Relaxed surfaces of TiCo6Ge6 (P6/mmm)

Miller indices refer to the conventional cell with roughly a = 5.0 Å, c = 7.7 Å. A slab's termination, or an adsorbate's site, needn't be the most stable one. Unless it was free, the lattice is the bulk crystal's, which may come from another functional.

A (11-22) slab (24 Co, 24 Ge and 4 Ti atoms, net moment 5.3 μB), relaxed in RPBE with the first 22 atoms held:
52
Lattice="8.7789 0 0 0 9.2701 0 0 0 23.1774" pbc="T T F"
Co 2.195 1.418 10.533
Co 6.584 1.418 10.533
Ti 0 3.728 10.528
Ge 2.926 3.728 10.528
Ge 5.853 3.728 10.528
Co 2.195 6.037 10.523
Co 6.584 6.037 10.523
Ge 1.463 8.363 10.528
Ge 7.316 8.363 10.528
Ge 4.389 0.172 11.232
Co 0 0.725 11.594
Co 4.389 5.345 11.584
Ge 0 5.898 11.945
Ge 1.463 2.342 12.65
Ti 4.389 2.342 12.65
Ge 7.316 2.342 12.65
Co 2.195 4.652 12.645
Co 6.584 4.652 12.645
Ge 2.926 6.977 12.65
Ge 5.853 6.977 12.65
Co 2.195 0.032 12.655
Co 6.584 0.032 12.655
Ge 0 8.339 7.822
Ge 1.8 5.328 8.059
Ge 6.979 5.328 8.059
Ge 2.907 0.608 8.281
Ge 5.872 0.608 8.281
Co 0 3.852 8.268
Co 2.164 2.921 8.492
Co 6.615 2.921 8.492
Co 2.235 7.606 8.466
Co 6.544 7.606 8.466
Ti 4.389 4.879 8.671
Ge 0 1.489 8.963
Co 4.389 2.112 9.453
Co 0 6.536 9.484
Ge 4.389 7.34 9.737
Ge 0 7.999 13.44
Co 0 3.958 13.725
Co 4.389 8.804 13.693
Ge 4.389 4.581 14.215
Ti 0 1.191 14.506
Co 2.226 3.148 14.686
Co 6.553 3.148 14.686
Co 2.154 7.733 14.711
Co 6.625 7.733 14.711
Co 4.389 2.218 14.91
Ge 1.483 5.461 14.897
Ge 7.296 5.461 14.897
Ge 2.59 0.742 15.119
Ge 6.189 0.742 15.119
Ge 4.389 7.001 15.355

A (11-22) slab with CO2H added as an adsorbate (1 C, 24 Co, 24 Ge, 1 H, 2 O and 4 Ti atoms, net moment 2.8 μB), relaxed in RPBE with the first 27 atoms held:
56
Lattice="8.7789 0 0 0 9.2701 0 0 0 23.1774" pbc="T T F"
Ge 0 8.339 6.572
Ge 1.8 5.328 6.809
Ge 6.979 5.328 6.809
Ge 2.907 0.608 7.031
Ge 5.872 0.608 7.031
Co 0 3.852 7.018
Co 2.164 2.921 7.242
Co 6.615 2.921 7.242
Co 2.235 7.606 7.216
Co 6.544 7.606 7.216
Ti 4.389 4.879 7.421
Ge 0 1.489 7.713
Co 4.389 2.112 8.203
Co 0 6.536 8.234
Ge 4.389 7.34 8.487
Co 2.195 1.418 9.283
Co 6.584 1.418 9.283
Ti 0 3.728 9.278
Ge 2.926 3.728 9.278
Ge 5.853 3.728 9.278
Co 2.195 6.037 9.273
Co 6.584 6.037 9.273
Ge 1.463 8.363 9.278
Ge 7.316 8.363 9.278
Ge 4.389 0.172 9.982
Co 0 0.725 10.344
Co 4.389 5.345 10.334
Ge 0.008 5.957 10.743
Co 6.561 0.024 11.349
Co 2.185 0.023 11.399
Ge 1.439 2.315 11.393
Ti 4.401 2.383 11.449
Co 6.506 4.532 11.393
Co 2.237 4.602 11.358
Ge 2.947 6.97 11.416
Ge 5.835 6.96 11.409
Ge 7.339 2.297 11.496
Ge 0.013 8.185 12.21
Co 0.015 4.069 12.397
Co 4.386 8.799 12.429
Ge 4.418 4.62 13.011
Co 2.172 3.17 13.425
Co 6.642 7.797 13.438
Co 2.184 7.775 13.474
Co 4.435 2.291 13.603
Ge 1.552 5.491 13.635
Ge 7.323 5.578 13.554
Ge 6.208 0.789 13.701
Co 6.719 3.283 13.675
Ge 2.631 0.799 13.803
Ti 0.111 2.097 14.016
Ge 4.416 7.068 14.164
C 7.225 3.154 15.481
O 8.354 2.624 15.84
H 5.671 3.949 16.173
O 6.498 3.578 16.536

A (11-22) slab with CO2H added as an adsorbate (1 C, 24 Co, 24 Ge, 1 H, 2 O and 4 Ti atoms, net moment 2.9 μB), relaxed in RPBE with the first 27 atoms held:
56
Lattice="8.7789 0 0 0 9.2701 0 0 0 23.1774" pbc="T T F"
Ge 0 8.339 6.572
Ge 1.8 5.328 6.809
Ge 6.979 5.328 6.809
Ge 2.907 0.608 7.031
Ge 5.872 0.608 7.031
Co 0 3.852 7.018
Co 2.164 2.921 7.242
Co 6.615 2.921 7.242
Co 2.235 7.606 7.216
Co 6.544 7.606 7.216
Ti 4.389 4.879 7.421
Ge 0 1.489 7.713
Co 4.389 2.112 8.203
Co 0 6.536 8.234
Ge 4.389 7.34 8.487
Co 2.195 1.418 9.283
Co 6.584 1.418 9.283
Ti 0 3.728 9.278
Ge 2.926 3.728 9.278
Ge 5.853 3.728 9.278
Co 2.195 6.037 9.273
Co 6.584 6.037 9.273
Ge 1.463 8.363 9.278
Ge 7.316 8.363 9.278
Ge 4.389 0.172 9.982
Co 0 0.725 10.344
Co 4.389 5.345 10.334
Ge 8.761 5.955 10.74
Co 2.208 0.019 11.348
Co 6.594 0.028 11.404
Ge 7.343 2.325 11.376
Ti 4.419 2.382 11.42
Co 2.27 4.523 11.414
Co 6.554 4.616 11.351
Ge 2.946 6.961 11.399
Ge 5.832 6.978 11.414
Ge 1.466 2.295 11.514
Ge 8.762 8.18 12.207
Co 8.755 4.051 12.412
Co 4.383 8.799 12.427
Ge 4.391 4.629 12.971
Co 6.575 3.162 13.399
Co 2.144 7.785 13.429
Ge 1.408 5.6 13.524
Co 6.584 7.776 13.478
Co 4.3 2.287 13.562
Ge 7.209 5.478 13.642
Ge 2.525 0.782 13.694
Co 2.067 3.316 13.694
Ge 6.108 0.798 13.797
Ti 8.664 2.011 13.937
Ge 4.354 7.056 14.16
O 2.133 3.412 15.703
O 0.187 2.269 15.886
C 1.212 2.883 16.376
H 1.271 2.938 17.477

A (11-22) slab (24 Co, 24 Ge and 4 Ti atoms, net moment 5.2 μB), relaxed in RPBE with the first 27 atoms held:
52
Lattice="8.7789 0 0 0 9.2701 0 0 0 23.1774" pbc="T T F"
Ge 0 8.339 6.572
Ge 1.8 5.328 6.809
Ge 6.979 5.328 6.809
Ge 2.907 0.608 7.031
Ge 5.872 0.608 7.031
Co 0 3.852 7.018
Co 2.164 2.921 7.242
Co 6.615 2.921 7.242
Co 2.235 7.606 7.216
Co 6.544 7.606 7.216
Ti 4.389 4.879 7.421
Ge 0 1.489 7.713
Co 4.389 2.112 8.203
Co 0 6.536 8.234
Ge 4.389 7.34 8.487
Co 2.195 1.418 9.283
Co 6.584 1.418 9.283
Ti 0 3.728 9.278
Ge 2.926 3.728 9.278
Ge 5.853 3.728 9.278
Co 2.195 6.037 9.273
Co 6.584 6.037 9.273
Ge 1.463 8.363 9.278
Ge 7.316 8.363 9.278
Ge 4.389 0.172 9.982
Co 0 0.725 10.344
Co 4.389 5.345 10.334
Ge 0.001 5.906 10.764
Ge 1.486 2.349 11.326
Ge 7.292 2.349 11.326
Co 2.22 4.629 11.384
Co 6.559 4.63 11.384
Ge 2.955 6.989 11.401
Ge 5.824 6.989 11.402
Co 2.124 0.028 11.461
Co 6.655 0.028 11.461
Ti 4.389 2.365 11.469
Ge 0.001 8.016 12.223
Co -0.001 3.946 12.434
Co 4.39 8.797 12.409
Ge 4.389 4.591 12.994
Ti 8.778 1.276 13.237
Co 2.211 3.106 13.398
Co 6.565 3.107 13.397
Co 2.168 7.71 13.477
Co 6.613 7.711 13.477
Ge 1.488 5.427 13.635
Ge 7.29 5.427 13.636
Co 4.388 2.231 13.728
Ge 2.602 0.724 13.872
Ge 6.175 0.725 13.872
Ge 4.391 7.004 14.129
